Relaxed structures from a DFT study of an adlayer of (CH3)3CN on Mo(110)

They can include metastable forms and reference structures, such as a clean host or a free molecule. Learned potentials proposed many of the starting structures, and made any amorphous part.

A slab (C36H81Mo100N9), relaxed in rev-vdW-DF2 with the first 50 atoms held:
226
Lattice="13.6343 0 0 -4.5448 12.8545 0 0 0 25" pbc="T T F"
Mo 0 0 6
Mo 2.727 0 6
Mo 5.454 0 6
Mo 8.181 0 6
Mo 10.907 0 6
Mo -0.909 2.571 6
Mo 1.818 2.571 6
Mo 4.545 2.571 6
Mo 7.272 2.571 6
Mo 9.998 2.571 6
Mo -1.818 5.142 6
Mo 0.909 5.142 6
Mo 3.636 5.142 6
Mo 6.363 5.142 6
Mo 9.089 5.142 6
Mo -2.727 7.713 6
Mo 0 7.713 6
Mo 2.727 7.713 6
Mo 5.454 7.713 6
Mo 8.181 7.713 6
Mo -3.636 10.284 6
Mo -0.909 10.284 6
Mo 1.818 10.284 6
Mo 4.545 10.284 6
Mo 7.272 10.284 6
Mo 0.909 1.286 8.226
Mo 3.636 1.286 8.226
Mo 6.363 1.286 8.226
Mo 9.089 1.286 8.226
Mo 11.816 1.286 8.226
Mo 0 3.856 8.226
Mo 2.727 3.856 8.226
Mo 5.454 3.856 8.226
Mo 8.181 3.856 8.226
Mo 10.907 3.856 8.226
Mo -0.909 6.427 8.226
Mo 1.818 6.427 8.226
Mo 4.545 6.427 8.226
Mo 7.272 6.427 8.226
Mo 9.999 6.427 8.226
Mo -1.818 8.998 8.226
Mo 0.909 8.998 8.226
Mo 3.636 8.998 8.226
Mo 6.363 8.998 8.226
Mo 9.089 8.998 8.226
Mo -2.727 11.569 8.226
Mo 0 11.569 8.226
Mo 2.727 11.569 8.226
Mo 5.454 11.569 8.226
Mo 8.181 11.569 8.226
Mo 0.009 0.001 10.442
Mo 2.691 0.011 10.446
Mo 10.912 0.019 10.39
Mo 1.762 2.541 10.392
Mo 9.952 2.55 10.408
Mo -1.819 5.147 10.413
Mo 3.642 5.146 10.414
Mo 5.5 7.736 10.425
Mo 0.05 7.763 10.426
Mo 4.559 10.287 10.448
Mo 5.419 0.001 10.459
Mo 8.148 0.021 10.47
Mo -0.901 2.563 10.454
Mo 4.542 2.567 10.483
Mo 7.263 2.575 10.488
Mo 6.367 5.148 10.484
Mo 0.905 5.153 10.458
Mo 9.052 5.17 10.509
Mo -2.709 7.704 10.498
Mo 2.718 7.726 10.459
Mo 8.197 7.688 10.452
Mo -3.614 10.263 10.485
Mo -0.887 10.266 10.49
Mo 1.816 10.281 10.465
Mo 7.301 10.279 10.461
Mo 11.798 1.275 12.533
Mo 2.522 3.708 12.536
Mo 10.835 3.726 12.546
Mo 9.1 1.245 12.605
Mo 3.486 1.321 12.552
Mo -0.104 3.876 12.575
Mo 5.33 3.986 12.581
Mo 10.092 6.32 12.612
Mo 1.967 6.419 12.586
Mo -0.729 6.609 12.559
Mo 4.716 6.61 12.597
Mo 9.112 8.883 12.644
Mo 6.409 8.966 12.605
Mo 2.67 11.551 12.56
Mo 5.489 11.59 12.554
Mo 8.163 11.675 12.556
Mo 8.12 3.8 12.734
Mo -1.718 8.992 12.678
Mo 3.671 9.028 12.661
Mo -2.788 11.587 12.664
Mo 0.045 11.593 12.662
Mo 6.292 1.266 12.821
Mo 1.006 8.976 13.349
Mo 0.819 1.354 13.351
Mo 7.378 6.392 13.417
N -1.724 5.139 13.633
N 3.623 5.098 13.592
N -3.092 9.945 13.94
N 5.102 10.044 13.871
N 4.683 0.489 13.956
N 7.792 1.923 14.096
H 7.968 9.014 14.363
H 8.08 11.194 14.548
H 4.923 3.088 14.612
H 9.121 4.063 14.629
H 5.983 4.592 14.681
H 2.817 10.999 14.723
H 4.008 12.378 14.671
H 10.307 1.529 14.961
H 0.452 4.794 15.014
H 9.256 7.885 15.029
H -0.799 10.977 14.989
C 5.119 4.056 15.121
C 3.888 4.933 15.055
C -1.625 5.203 15.11
H 0.108 6.536 15.111
H -4.103 12.165 15.065
H -2.109 12.223 15.145
N 0.713 1.371 15.159
H 5.064 6.72 15.159
H 3.287 6.953 15.241
H -2.327 7.225 15.156
N 1.09 8.893 15.157
C 8.777 8.857 15.151
C 9.756 9.988 15.217
C 3.702 11.471 15.21
H 2.344 3.412 15.312
H 10.777 3.456 15.255
H 10.014 5.992 15.3
N 7.332 6.402 15.253
C 4.782 10.429 15.266
C 8.951 11.264 15.257
C 4.442 0.158 15.379
H 12.491 3.131 15.409
H 6.541 0.227 15.48
C 8.294 2.219 15.501
C 8.507 3.708 15.501
H 7.563 4.239 15.489
C -0.203 5.544 15.482
C -1.12 11.902 15.505
H 6.367 11.878 15.476
C 4.121 6.324 15.573
C 11.045 6.252 15.597
H 3.185 9.059 15.624
H 1.297 11.457 15.61
C 11.701 3.839 15.683
H 12.049 0.833 15.76
C 9.6 1.497 15.808
C 2.769 4.285 15.831
H 4.793 8.379 15.835
H 2.962 1.653 15.857
C 1.193 12.496 15.921
H 1.97 4.995 16.022
H -1.12 8.793 16.022
C 4.192 9.257 16.006
C 5.972 11.007 16.012
H 9.434 0.457 16.081
H 5.426 3.804 16.134
H 8.167 8.818 16.051
H 6.769 10.273 16.122
C 3.946 1.327 16.207
H 4.633 2.162 16.182
H 8.443 11.376 16.218
H 3.385 11.751 16.222
H 9.081 4.037 16.376
H 6.439 8.469 16.416
C 0.372 1.314 16.608
H 6.377 2.192 16.637
H -0.07 5.507 16.574
H 1.735 6.673 16.599
C 0.925 8.711 16.626
C -3.208 9.769 16.585
H -1.202 11.66 16.574
C 12.497 0.979 16.748
H 10.066 1.983 16.674
H 11.08 6.333 16.689
H 4.167 6.375 16.667
H -2.912 8.726 16.697
C 7.431 1.934 16.751
H 0.349 3.515 16.783
H 11.597 3.879 16.781
H 3.16 3.962 16.807
C 7.302 6.492 16.772
H -2.352 10.399 16.798
C -0.556 8.416 16.875
H -0.75 7.349 16.981
H 5.662 11.322 17.023
H 1.244 12.555 17.015
H 7.507 0.897 17.085
H 9.318 7.329 17.1
H 4.146 9.457 17.088
H -3.526 12.104 17.115
C 1.743 7.555 17.235
C 6.607 7.796 17.247
H 12.338 0.066 17.338
H 3.883 1.009 17.258
H 11.965 1.785 17.261
C 0.67 2.64 17.343
H 5.511 5.289 17.315
H 9.233 5.566 17.326
H 2.234 10.374 17.307
H 7.043 4.384 17.432
C 8.693 6.507 17.446
H 2.781 7.836 17.435
H 9.658 9.964 17.352
H 0.486 10.702 17.439
C 1.12 0.269 17.476
C 6.573 5.361 17.549
C 1.256 9.932 17.514
H 2.177 0.499 17.593
H 7.845 2.546 17.568
H 1.739 2.731 17.559
H 5.632 7.594 17.708
H -0.905 8.909 17.793
H 7.216 8.322 18
H 1.281 7.288 18.199
H 0.139 2.63 18.308
H 0.664 0.311 18.478
H 8.532 6.652 18.525
H 6.642 5.625 18.615
H 1.26 9.576 18.557

A slab (C36H81Mo100N9), relaxed in rev-vdW-DF2 with the first 50 atoms held:
226
Lattice="13.6343 0 0 -4.5448 12.8545 0 0 0 25" pbc="T T F"
Mo 0 0 6
Mo 2.727 0 6
Mo 5.454 0 6
Mo 8.181 0 6
Mo 10.907 0 6
Mo -0.909 2.571 6
Mo 1.818 2.571 6
Mo 4.545 2.571 6
Mo 7.272 2.571 6
Mo 9.998 2.571 6
Mo -1.818 5.142 6
Mo 0.909 5.142 6
Mo 3.636 5.142 6
Mo 6.363 5.142 6
Mo 9.089 5.142 6
Mo -2.727 7.713 6
Mo 0 7.713 6
Mo 2.727 7.713 6
Mo 5.454 7.713 6
Mo 8.181 7.713 6
Mo -3.636 10.284 6
Mo -0.909 10.284 6
Mo 1.818 10.284 6
Mo 4.545 10.284 6
Mo 7.272 10.284 6
Mo 0.909 1.286 8.226
Mo 3.636 1.286 8.226
Mo 6.363 1.286 8.226
Mo 9.089 1.286 8.226
Mo 11.816 1.286 8.226
Mo 0 3.856 8.226
Mo 2.727 3.856 8.226
Mo 5.454 3.856 8.226
Mo 8.181 3.856 8.226
Mo 10.907 3.856 8.226
Mo -0.909 6.427 8.226
Mo 1.818 6.427 8.226
Mo 4.545 6.427 8.226
Mo 7.272 6.427 8.226
Mo 9.999 6.427 8.226
Mo -1.818 8.998 8.226
Mo 0.909 8.998 8.226
Mo 3.636 8.998 8.226
Mo 6.363 8.998 8.226
Mo 9.089 8.998 8.226
Mo -2.727 11.569 8.226
Mo 0 11.569 8.226
Mo 2.727 11.569 8.226
Mo 5.454 11.569 8.226
Mo 8.181 11.569 8.226
Mo 0.011 0 10.442
Mo 2.69 0.009 10.448
Mo 10.913 0.022 10.385
Mo 1.761 2.54 10.392
Mo 9.95 2.552 10.408
Mo -1.82 5.148 10.416
Mo 3.641 5.143 10.415
Mo 5.498 7.734 10.422
Mo 0.051 7.762 10.428
Mo 4.56 10.288 10.444
Mo 5.418 -0.001 10.458
Mo 8.146 0.021 10.47
Mo -0.901 2.564 10.454
Mo 4.542 2.565 10.483
Mo 7.263 2.575 10.486
Mo 6.367 5.147 10.485
Mo 0.906 5.152 10.459
Mo 9.051 5.169 10.509
Mo -2.709 7.703 10.499
Mo 2.719 7.725 10.46
Mo 8.198 7.687 10.451
Mo -3.612 10.261 10.487
Mo -0.887 10.264 10.491
Mo 1.817 10.282 10.468
Mo 7.304 10.277 10.457
Mo 11.799 1.277 12.53
Mo 2.522 3.703 12.538
Mo 10.837 3.733 12.547
Mo 5.492 11.598 12.54
Mo 9.098 1.248 12.6
Mo 3.483 1.315 12.553
Mo -0.105 3.872 12.579
Mo 5.336 3.994 12.583
Mo 10.081 6.32 12.615
Mo 1.974 6.414 12.59
Mo -0.73 6.606 12.561
Mo 4.72 6.604 12.602
Mo 6.412 8.957 12.597
Mo 2.673 11.551 12.564
Mo 8.166 11.674 12.55
Mo 8.116 3.813 12.745
Mo 9.111 8.872 12.65
Mo -1.717 8.987 12.68
Mo 3.675 9.023 12.655
Mo -2.79 11.577 12.666
Mo 0.045 11.587 12.664
Mo 6.289 1.26 12.813
Mo 1.024 8.967 13.343
Mo 0.817 1.349 13.358
Mo 7.354 6.401 13.485
N -1.721 5.14 13.642
N 3.625 5.085 13.598
N 5.12 10.058 13.842
N -3.094 9.933 13.947
N 4.683 0.493 13.957
N 7.786 1.936 14.079
H 7.966 9.023 14.345
H 4.91 3.031 14.626
H 9.14 4.059 14.622
H 8.105 11.21 14.553
H 5.971 4.538 14.654
H 3.926 12.286 14.669
H 2.806 10.86 14.8
H 10.321 1.572 14.917
H -0.793 10.976 14.946
H 0.453 4.796 15.035
H 9.242 7.875 15.022
C 5.111 4.006 15.115
C 3.882 4.885 15.059
C -1.621 5.217 15.118
H 0.118 6.539 15.104
C 8.766 8.849 15.144
N 1.154 8.888 15.149
H -4.068 12.15 15.084
N 0.708 1.367 15.167
H 5.065 6.654 15.231
H -2.292 7.253 15.151
C 9.753 9.973 15.228
C 3.684 11.376 15.244
H -2.099 12.214 15.165
H 2.324 3.365 15.288
H 10.774 3.475 15.294
H 10.028 6.038 15.29
N 7.276 6.432 15.328
H 3.292 6.898 15.286
C 4.821 10.397 15.25
C 8.968 11.26 15.271
C 4.456 0.145 15.379
H 6.561 0.194 15.448
H 12.488 3.149 15.435
H 6.378 11.882 15.447
C 8.299 2.216 15.478
C 8.516 3.705 15.489
H 7.576 4.246 15.473
C -0.199 5.555 15.49
H 3.397 8.838 15.543
C -1.104 11.885 15.497
C 4.115 6.257 15.616
C 11.061 6.284 15.594
H 1.3 11.434 15.594
C 11.701 3.861 15.709
H 12.048 0.813 15.765
C 9.605 1.485 15.753
C 2.758 4.227 15.818
H 5.101 8.377 15.764
H 2.979 1.631 15.892
C 1.211 12.474 15.902
H 9.436 0.429 15.955
H 1.966 4.939 16.028
H 8.129 8.79 16.026
C 4.365 9.15 15.951
C 6.002 11.002 15.981
H 5.441 3.781 16.128
H -1.038 9.055 16.084
H 6.807 10.272 16.065
C 3.961 1.296 16.235
H 4.649 2.132 16.24
H 8.457 11.377 16.23
H 3.408 11.672 16.263
H 9.086 4.027 16.369
C 0.366 1.308 16.616
H 6.396 2.158 16.635
H -0.073 5.536 16.584
H 1.725 6.648 16.583
C 0.992 8.719 16.619
C -3.217 9.746 16.596
H -1.161 11.604 16.558
C 7.453 1.907 16.732
H 10.061 1.916 16.653
H 4.139 6.269 16.712
H 11.088 6.371 16.686
H -2.862 8.718 16.684
C 12.49 0.977 16.752
H 0.352 3.51 16.795
H 3.151 3.885 16.787
H 11.608 3.913 16.807
H -0.781 7.464 16.814
H -2.406 10.422 16.845
C 7.276 6.468 16.855
C -0.501 8.515 16.862
H 7.54 0.865 17.046
H 6.756 8.643 17.029
H 4.267 9.313 17.035
H 5.703 11.301 17
H 1.28 12.538 16.995
H 9.274 7.363 17.139
H -3.552 12.094 17.142
H 11.955 1.794 17.245
H 9.259 5.588 17.229
C 1.75 7.523 17.227
H 3.895 0.946 17.276
H 2.379 10.323 17.283
H 12.327 0.075 17.36
C 0.663 2.632 17.357
H 7.071 4.316 17.381
H 5.529 5.209 17.393
H 2.793 7.768 17.448
H 9.626 9.878 17.354
C 1.113 0.262 17.485
C 8.697 6.494 17.458
H 5.478 7.542 17.538
C 6.559 7.682 17.505
C 1.392 9.915 17.514
H 0.647 10.711 17.477
H 2.174 0.481 17.586
H 7.872 2.507 17.556
H 1.73 2.718 17.586
C 6.601 5.275 17.587
H -0.798 8.899 17.851
H 1.26 7.263 18.18
H 0.121 2.622 18.316
H 0.671 0.325 18.493
H 6.905 7.759 18.547
H 8.603 6.546 18.553
H 1.416 9.543 18.551
H 6.713 5.461 18.667

A slab (C36H81Mo100N9), relaxed in rev-vdW-DF2 with the first 50 atoms held:
226
Lattice="13.6343 0 0 -4.5448 12.8545 0 0 0 25" pbc="T T F"
Mo 0 0 6
Mo 2.727 0 6
Mo 5.454 0 6
Mo 8.181 0 6
Mo 10.907 0 6
Mo -0.909 2.571 6
Mo 1.818 2.571 6
Mo 4.545 2.571 6
Mo 7.272 2.571 6
Mo 9.998 2.571 6
Mo -1.818 5.142 6
Mo 0.909 5.142 6
Mo 3.636 5.142 6
Mo 6.363 5.142 6
Mo 9.089 5.142 6
Mo -2.727 7.713 6
Mo 0 7.713 6
Mo 2.727 7.713 6
Mo 5.454 7.713 6
Mo 8.181 7.713 6
Mo -3.636 10.284 6
Mo -0.909 10.284 6
Mo 1.818 10.284 6
Mo 4.545 10.284 6
Mo 7.272 10.284 6
Mo 0.909 1.286 8.226
Mo 3.636 1.286 8.226
Mo 6.363 1.286 8.226
Mo 9.089 1.286 8.226
Mo 11.816 1.286 8.226
Mo 0 3.856 8.226
Mo 2.727 3.856 8.226
Mo 5.454 3.856 8.226
Mo 8.181 3.856 8.226
Mo 10.907 3.856 8.226
Mo -0.909 6.427 8.226
Mo 1.818 6.427 8.226
Mo 4.545 6.427 8.226
Mo 7.272 6.427 8.226
Mo 9.999 6.427 8.226
Mo -1.818 8.998 8.226
Mo 0.909 8.998 8.226
Mo 3.636 8.998 8.226
Mo 6.363 8.998 8.226
Mo 9.089 8.998 8.226
Mo -2.727 11.569 8.226
Mo 0 11.569 8.226
Mo 2.727 11.569 8.226
Mo 5.454 11.569 8.226
Mo 8.181 11.569 8.226
Mo 10.932 0.038 10.369
Mo 1.774 2.534 10.372
Mo -0.894 2.563 10.449
Mo 9.969 2.57 10.419
Mo 0.905 5.149 10.448
Mo 3.646 5.146 10.405
Mo 5.491 7.736 10.424
Mo 8.174 7.694 10.427
Mo 4.557 10.291 10.43
Mo 0.886 12.851 10.449
Mo 0.021 0 10.451
Mo 2.702 0.008 10.454
Mo 8.152 0.018 10.467
Mo 4.561 2.557 10.477
Mo 7.27 2.573 10.476
Mo 6.358 5.142 10.489
Mo 9.042 5.165 10.504
Mo 11.809 5.151 10.461
Mo -2.719 7.706 10.499
Mo 0.023 7.716 10.466
Mo 2.698 7.721 10.463
Mo -0.88 10.246 10.511
Mo -3.609 10.257 10.478
Mo 1.812 10.281 10.478
Mo 7.304 10.286 10.45
Mo 3.544 1.323 12.537
Mo 11.816 1.331 12.549
Mo 2.593 3.738 12.509
Mo 5.514 11.634 12.521
Mo 8.169 11.693 12.531
Mo 9.147 1.25 12.567
Mo 0.07 3.801 12.576
Mo 10.95 3.84 12.57
Mo 5.352 3.963 12.592
Mo 1.927 6.401 12.581
Mo 9.915 6.404 12.649
Mo -0.886 6.472 12.626
Mo 4.667 6.585 12.599
Mo 9.1 8.903 12.645
Mo 3.644 9.011 12.648
Mo 6.379 8.988 12.571
Mo 2.694 11.549 12.571
Mo 8.095 3.814 12.724
Mo -1.73 8.953 12.683
Mo -2.76 11.576 12.67
Mo 0.062 11.566 12.676
Mo 6.321 1.251 12.816
Mo 0.877 1.338 13.338
Mo 1.012 8.936 13.329
Mo 7.258 6.442 13.385
N 3.622 5.11 13.646
N 5.05 10.118 13.797
N 11.251 5.385 13.889
N -3.103 9.91 13.95
N 4.765 0.525 13.975
N 7.833 1.913 14.024
H 7.942 9.138 14.302
H 0.275 5.508 14.392
H 9.34 3.968 14.628
H -0.837 10.99 14.609
H 8.143 11.268 14.55
H 4.787 3.025 14.73
H -0.404 3.796 14.693
H 3.743 12.217 14.723
H -2.121 12.342 14.697
H 5.895 4.469 14.907
H 10.367 1.74 14.975
C -0.366 4.864 15.048
H 9.145 7.905 14.954
H 2.744 10.728 14.993
N 0.78 1.394 15.144
H 7.611 4.264 15.056
C 3.804 4.909 15.112
N 1.191 8.871 15.136
C 8.713 8.899 15.114
H -4.017 12.163 15.08
C -1.769 5.391 15.24
N 7.143 6.511 15.214
H -1.036 7.437 15.216
C 9.743 9.98 15.238
C 4.837 10.421 15.227
C -1.22 11.887 15.16
C 4.386 0.086 15.343
H 2.199 3.425 15.269
C 8.521 3.724 15.346
C 4.98 3.974 15.268
C 3.621 11.3 15.334
C 8.998 11.291 15.273
H 6.36 11.958 15.283
C 8.294 2.24 15.412
H 4.982 6.676 15.361
H 3.209 6.913 15.388
H 10.879 7.256 15.536
H 5.401 8.435 15.625
H 3.636 8.707 15.606
C 9.601 1.539 15.743
C 4.032 6.267 15.715
H 1.091 11.238 15.703
H 1.914 12.801 15.705
H 9.461 0.462 15.818
H 2.998 1.703 15.752
C 2.601 4.312 15.782
H 1.832 5.075 15.839
C -1.777 6.822 15.75
H 11.044 3.494 15.889
C 4.601 9.116 15.92
C 6.021 11.101 15.881
H 12.13 2.116 16.003
H 0.157 4.815 15.999
H 8.047 8.835 15.972
H 6.841 10.391 15.981
C 1.017 12.281 16.021
H 12.159 0.361 16.055
H -1.016 9.241 16.098
H -1.51 11.471 16.123
C 3.825 1.181 16.242
H 9.365 6.189 16.169
H 8.497 11.425 16.236
H 5.148 3.71 16.313
H 8.843 4.147 16.295
C 11.285 4.466 16.316
H 0.612 6.617 16.25
H 6.319 2.118 16.358
H 3.447 11.614 16.372
C 0.393 1.345 16.578
C 12.505 1.262 16.564
H 4.584 1.895 16.56
C 7.364 1.917 16.586
C 1.016 8.721 16.607
C -3.281 9.746 16.639
H 9.963 1.895 16.72
C 7.297 6.506 16.714
H -2.852 8.751 16.737
H 2.881 4.045 16.81
H 10.414 4.867 16.82
H 4.038 6.242 16.816
H -1.586 6.871 16.831
H -2.997 12.322 16.821
H 7.466 0.877 16.907
H 5.749 11.45 16.892
H 0.415 3.516 17.015
H 7.006 4.325 17.039
C 8.805 6.531 17.038
C 1.07 7.237 17.013
H 4.613 9.247 17.007
C -0.35 9.322 16.954
H -2.548 10.474 16.977
H 12.052 4.321 17.092
H 0.938 12.326 17.119
H 3.449 0.699 17.155
H 2.102 6.911 17.157
H 6.895 8.674 17.206
H -0.246 10.382 17.214
H 9.154 7.535 17.297
H 9.509 9.811 17.346
H 2.206 10.453 17.35
C 0.969 0.159 17.419
H 7.666 2.531 17.448
C 0.763 2.574 17.434
C 6.689 5.278 17.445
H 5.597 5.313 17.455
H 12.091 1.283 17.586
H 1.842 2.629 17.607
C 6.677 7.66 17.553
C 1.998 9.41 17.592
H 5.593 7.559 17.651
H 2.935 8.863 17.7
H -0.796 8.813 17.822
H 9.032 5.883 17.899
H -4.39 12.454 17.903
H 0.537 7.085 17.966
H 1.624 0.529 18.22
H 0.279 2.442 18.415
H 7.022 5.323 18.493
H 7.106 7.567 18.563
H 1.502 9.392 18.576

A slab (C36H81Mo100N9), relaxed in rev-vdW-DF2 with the first 50 atoms held:
226
Lattice="13.6343 0 0 -4.5448 12.8545 0 0 0 25" pbc="T T F"
Mo 0 0 6
Mo 2.727 0 6
Mo 5.454 0 6
Mo 8.181 0 6
Mo 10.907 0 6
Mo -0.909 2.571 6
Mo 1.818 2.571 6
Mo 4.545 2.571 6
Mo 7.272 2.571 6
Mo 9.998 2.571 6
Mo -1.818 5.142 6
Mo 0.909 5.142 6
Mo 3.636 5.142 6
Mo 6.363 5.142 6
Mo 9.089 5.142 6
Mo -2.727 7.713 6
Mo 0 7.713 6
Mo 2.727 7.713 6
Mo 5.454 7.713 6
Mo 8.181 7.713 6
Mo -3.636 10.284 6
Mo -0.909 10.284 6
Mo 1.818 10.284 6
Mo 4.545 10.284 6
Mo 7.272 10.284 6
Mo 0.909 1.286 8.226
Mo 3.636 1.286 8.226
Mo 6.363 1.286 8.226
Mo 9.089 1.286 8.226
Mo 11.816 1.286 8.226
Mo 0 3.856 8.226
Mo 2.727 3.856 8.226
Mo 5.454 3.856 8.226
Mo 8.181 3.856 8.226
Mo 10.907 3.856 8.226
Mo -0.909 6.427 8.226
Mo 1.818 6.427 8.226
Mo 4.545 6.427 8.226
Mo 7.272 6.427 8.226
Mo 9.999 6.427 8.226
Mo -1.818 8.998 8.226
Mo 0.909 8.998 8.226
Mo 3.636 8.998 8.226
Mo 6.363 8.998 8.226
Mo 9.089 8.998 8.226
Mo -2.727 11.569 8.226
Mo 0 11.569 8.226
Mo 2.727 11.569 8.226
Mo 5.454 11.569 8.226
Mo 8.181 11.569 8.226
Mo 10.954 0.032 10.374
Mo 1.806 2.525 10.409
Mo -0.878 2.564 10.449
Mo 9.979 2.583 10.41
Mo 11.81 5.15 10.443
Mo 0.006 7.716 10.417
Mo 8.137 7.707 10.438
Mo -0.942 10.295 10.434
Mo 4.567 10.284 10.419
Mo 2.716 0.024 10.455
Mo 5.453 0.004 10.471
Mo 8.177 0.015 10.482
Mo 4.556 2.554 10.476
Mo 7.292 2.581 10.463
Mo 0.911 5.132 10.454
Mo 3.622 5.137 10.46
Mo 6.362 5.141 10.475
Mo 9.034 5.176 10.472
Mo 2.712 7.678 10.477
Mo 5.466 7.72 10.493
Mo 10.875 7.721 10.459
Mo 1.841 10.278 10.477
Mo 7.279 10.276 10.473
Mo 9.999 10.276 10.466
Mo -4.514 12.848 10.469
Mo 11.88 1.308 12.544
Mo -0.941 6.445 12.547
Mo 5.589 11.688 12.541
Mo 3.614 1.347 12.598
Mo 9.201 1.289 12.575
Mo 0.036 3.796 12.596
Mo 2.667 3.813 12.588
Mo 5.508 3.843 12.588
Mo 10.881 3.858 12.558
Mo 4.533 6.38 12.65
Mo 9.836 6.433 12.559
Mo 9.026 8.917 12.644
Mo -1.813 8.984 12.607
Mo 6.192 9.016 12.619
Mo 0.806 9.076 12.552
Mo 2.885 11.476 12.565
Mo 0.102 11.682 12.604
Mo 8.198 11.688 12.588
Mo 8.166 3.83 12.725
Mo -2.728 11.691 12.692
Mo 1.803 6.502 12.823
Mo 3.432 8.783 12.786
Mo 6.373 1.294 12.851
Mo 7.203 6.47 13.442
Mo 0.803 1.366 13.528
N 4.594 10.298 13.71
N -1.362 4.81 13.759
N 3.148 5.299 13.924
N -3.161 9.954 13.86
N 7.919 1.916 14.043
N 4.898 0.348 14.075
N 1.783 8.178 14.181
H 4.695 3.284 14.539
H 8.024 8.995 14.469
H -2.197 12.527 14.531
H -0.46 7.154 14.624
H 9.052 4.094 14.715
H 5.744 4.808 14.654
H 8.249 11.197 14.701
H -0.937 8.876 14.794
H 3.15 2.034 14.928
H -1.068 11.101 14.868
H 2.518 11.314 14.867
H 3.734 12.619 14.882
H -2.392 6.894 14.987
H 9.308 7.811 15.012
H 10.676 3.341 15.149
C 4.942 4.201 15.119
H 0.818 10.512 15.119
H 6.22 12.039 15.062
C -1.51 4.899 15.215
C 8.872 8.796 15.199
C 9.881 9.905 15.23
C 4.549 10.637 15.166
C -1.441 12.067 15.226
N 0.627 1.337 15.346
H 10.261 1.404 15.251
C 3.7 5.062 15.29
H 10.093 5.613 15.348
H 0.481 5.8 15.272
N 7.237 6.487 15.281
C -0.395 8.033 15.277
C 3.458 11.667 15.337
C 4.221 0.215 15.427
H 7.426 4.207 15.435
H -4.013 12.085 15.388
C 8.23 2.212 15.477
H 12.301 2.775 15.513
C 8.387 3.708 15.528
H 5.052 6.727 15.479
H 3.331 7.126 15.458
C 1.059 8.397 15.512
H 6.629 10.377 15.55
C 9.066 11.156 15.46
H 0.384 4.105 15.643
C 11.106 5.974 15.569
H 3.298 8.984 15.612
C 11.582 3.577 15.708
H 5.019 8.657 15.716
C 5.881 11.169 15.651
C 3.623 1.548 15.8
H 2.231 3.523 15.762
C -0.126 5.059 15.798
C 4.063 6.423 15.839
H 12.037 0.511 15.942
H 6.137 2.055 15.925
C 4.248 9.391 15.943
C 9.479 1.505 16.016
C 1.006 9.843 15.97
H 5.355 3.85 16.065
H 8.325 8.754 16.139
H 4.378 2.203 16.225
H -0.898 7.804 16.221
H -1.992 11.926 16.151
C 2.762 4.343 16.252
H 9.251 0.512 16.402
C 7.092 1.838 16.404
H 8.538 11.096 16.421
H 3.238 11.825 16.402
H 2.834 1.432 16.541
H 8.868 4.028 16.459
H -2.655 8.5 16.476
C -2.866 9.571 16.454
H -1.917 10.1 16.519
H 1.911 10.146 16.498
H 1.37 12.097 16.506
H 7.129 0.78 16.641
H 11.159 6.215 16.64
H 2.026 5.009 16.697
H 1.641 6.593 16.68
H 6.707 8.724 16.75
H 0.178 9.942 16.685
H 5.823 11.463 16.712
C 0.439 12.614 16.707
C 0.297 1.175 16.811
H 11.338 3.623 16.782
C 7.267 6.559 16.801
C 1.519 7.662 16.798
C 12.45 0.723 16.931
H 9.875 2.082 16.86
H -0.152 5.297 16.873
H 4.039 6.455 16.936
H 4.225 9.58 17.03
H 3.356 3.938 17.087
H 9.342 7.329 17.065
H 9.192 5.574 17.235
H 2.447 8.075 17.204
H -0.177 3.274 17.305
H 5.502 5.313 17.34
H -0.199 11.93 17.285
H -3.425 11.99 17.305
H 5.193 0.611 17.363
H 11.841 1.503 17.4
H 7.16 2.389 17.356
C 8.692 6.527 17.412
C 6.594 7.84 17.377
H -3.449 9.796 17.363
H 7.051 4.444 17.453
H 5.524 7.691 17.535
H 7.806 12.674 17.549
C 0.459 2.465 17.648
C 6.559 5.41 17.578
H 0.737 7.826 17.557
C 1.13 0.161 17.669
H 1.499 2.808 17.678
H 2.168 0.474 17.834
H 7.039 8.066 18.358
H 8.59 6.636 18.502
H 6.623 5.668 18.646
H 0.653 0.145 18.66
H 0.159 2.23 18.681
